Relaxed structures: MgAu2O4

One point defect at a time was put into MgAu2O4: Mg vacancy; Mg-on-Au antisite; H interstitial. The perfect cell has 28 atoms. Its lattice was held, and the atoms relaxed.

MgAu2O4 (C2/c), relaxed in r2SCAN:
{"group": "C2/c", "cell": {"a": 8.057, "b": 10.213, "c": 5.697, "beta": 135.0}, "sites": [["Au", "4a", 0, 0, 0], ["Au", "4d", 0.25, 0.25, 0.5], ["Mg", "4e", 0, 0.375, 0.75], ["O", "8f", 0.1852, 0.1649, 0.746], ["O", "8f", 0.1893, 0.4149, 0.6245]]}

MgAu2O4 (started in C2/c), relaxed in PBEsol (doubtful: it relaxed to a cell whose proportions differ from the given one's by over 8%):
{"group": "I4_1/a", "origin": 2, "cell": {"a": 5.69, "c": 10.136}, "sites": [["Au", "8d", 0, 0, 0.5], ["Mg", "4a", 0, 0.25, 0.125], ["O", "16f", 0.1831, 0.0614, 0.3337]]}

MgAu2O4 (C2/c), relaxed in r2SCAN+D4:
{"group": "C2/c", "cell": {"a": 8.031, "b": 10.165, "c": 5.679, "beta": 135.0}, "sites": [["Au", "4a", 0, 0, 0], ["Au", "4d", 0.25, 0.25, 0.5], ["Mg", "4e", 0, 0.3751, 0.75], ["O", "8f", 0.1842, 0.1658, 0.7464], ["O", "8f", 0.1878, 0.4158, 0.6219]]}

A neutral Mg vacancy in MgAu2O4 (C2/c), 28-atom cell, spin-polarized, relaxed in r2SCAN:
{"group": "C2", "cell": {"a": 8.057, "b": 10.213, "c": 8.057, "beta": 90.0}, "sites": [["Au", "4c", 0.1212, 0.1319, 0.8742], ["Au", "4c", 0.1243, 0.6214, 0.3709], ["Au", "4c", 0.1274, 0.8792, 0.124], ["Au", "4c", 0.1282, 0.3745, 0.6188], ["Mg", "2b", 0, 0.0317, 0.5], ["Mg", "4c", 0.244, 0.7106, 0.746], ["O", "4c", 0.0017, 0.2859, 0.2055], ["O", "4c", 0.006, 0.7849, 0.3021], ["O", "4c", 0.0651, 0.0431, 0.2486], ["O", "4c", 0.0804, 0.5447, 0.7268], ["O", "4c", 0.1819, 0.203, 0.508], ["O", "4c", 0.2017, 0.7224, 0.9992], ["O", "4c", 0.2347, 0.9721, 0.9422], ["O", "4c", 0.2467, 0.9603, 0.5628]]}

A neutral Mg vacancy in MgAu2O4 (C2/c), 28-atom cell, spin-polarized, relaxed in PBEsol (doubtful: it relaxed to a cell whose proportions differ from the given one's by over 8%):
{"group": "C2", "cell": {"a": 8.047, "b": 10.136, "c": 8.047, "beta": 90.0}, "sites": [["Au", "4c", 0.1213, 0.1308, 0.8739], ["Au", "4c", 0.1247, 0.6221, 0.3719], ["Au", "4c", 0.1273, 0.375, 0.6201], ["Au", "4c", 0.1274, 0.8787, 0.1235], ["Mg", "2b", 0, 0.0261, 0.5], ["Mg", "4c", 0.2448, 0.7161, 0.7464], ["O", "4c", 0.0017, 0.2871, 0.2041], ["O", "4c", 0.007, 0.7871, 0.306], ["O", "4c", 0.0662, 0.0433, 0.248], ["O", "4c", 0.0798, 0.5464, 0.7265], ["O", "4c", 0.1807, 0.203, 0.5088], ["O", "4c", 0.2008, 0.7201, 0.0001], ["O", "4c", 0.2325, 0.9679, 0.937], ["O", "4c", 0.248, 0.9593, 0.5629]]}

A neutral Mg vacancy in MgAu2O4 (C2/c), 28-atom cell, spin-polarized, relaxed in r2SCAN+D4:
{"group": "C2", "cell": {"a": 8.031, "b": 10.165, "c": 8.031, "beta": 90.0}, "sites": [["Au", "4c", 0.1217, 0.1316, 0.8743], ["Au", "4c", 0.1241, 0.6214, 0.3708], ["Au", "4c", 0.1275, 0.8792, 0.1238], ["Au", "4c", 0.128, 0.3745, 0.6194], ["Mg", "2b", 0, 0.0298, 0.5], ["Mg", "4c", 0.2445, 0.7128, 0.7458], ["O", "4c", 0.0019, 0.2868, 0.2035], ["O", "4c", 0.0057, 0.7861, 0.3038], ["O", "4c", 0.0658, 0.0436, 0.2488], ["O", "4c", 0.0812, 0.5454, 0.7277], ["O", "4c", 0.1809, 0.2024, 0.508], ["O", "4c", 0.2, 0.7213, 0.9988], ["O", "4c", 0.2354, 0.9706, 0.9404], ["O", "4c", 0.2469, 0.9592, 0.5641]]}

A neutral Mg-on-Au antisite in MgAu2O4 (C2/c), 28-atom cell, spin-polarized, relaxed in r2SCAN:
28
Lattice="-2.8485 2.8485 5.1063 2.8485 -2.8485 5.1063 5.697 5.697 0" pbc="T T T"
Au 2.849 4.273 1.277
O 1.11 1.029 2.141
O 4.544 4.606 2.237
O 3.956 1.75 2.861
O 1.767 3.974 2.911
Mg 0.045 2.8 2.983
Au 1.424 0 3.83
Au 1.424 5.697 3.83
Au 4.235 5.685 3.904
O -1.03 3.917 4.636
O 6.779 1.723 4.748
O 1.013 1.796 4.658
O 4.59 3.947 4.798
O 4.001 1.091 5.423
O 1.738 -1.029 5.519
Mg 2.746 2.739 5.492
O 1.77 4.646 5.508
O 3.895 6.733 5.561
Mg 0 1.424 6.383
Au -0.003 4.241 6.354
Au 5.7 4.304 6.411
O 1.802 1.813 7.205
O 3.927 3.9 7.258
Mg 2.951 5.806 7.274
O -1.013 1.052 8.108
O 6.727 4.628 8.13
Au 1.462 2.861 8.861
Mg -0.045 0.049 9.783

A neutral Mg-on-Au antisite in MgAu2O4 (C2/c), 28-atom cell, spin-polarized, relaxed in PBEsol (doubtful: it relaxed to a cell whose proportions differ from the given one's by over 8%):
28
Lattice="-2.8451 2.8451 5.0682 2.8451 -2.8451 5.0682 5.6903 5.6903 0" pbc="T T T"
Au 2.845 4.268 1.267
O 1.111 1.003 2.103
O 4.554 4.634 2.196
O 3.948 1.749 2.862
Mg 0.037 2.809 2.903
O 1.784 3.961 2.909
Au 1.423 0 3.801
Au 1.423 5.69 3.801
Au 4.228 5.687 3.87
O 1.014 1.798 4.603
O -1.018 3.908 4.602
O 6.751 1.729 4.694
O 4.588 3.941 4.74
O 3.982 1.056 5.407
Mg 2.752 2.737 5.418
O 1.734 -1.003 5.499
O 1.776 4.654 5.481
O 3.879 6.731 5.526
Mg 0 1.423 6.335
Au 0.007 4.24 6.31
Au 5.683 4.296 6.36
O 1.812 1.804 7.144
O 3.914 3.882 7.19
Mg 2.939 5.798 7.253
O -1.014 1.047 8.067
O 6.708 4.627 8.069
Au 1.462 2.848 8.801
Mg -0.037 0.036 9.767
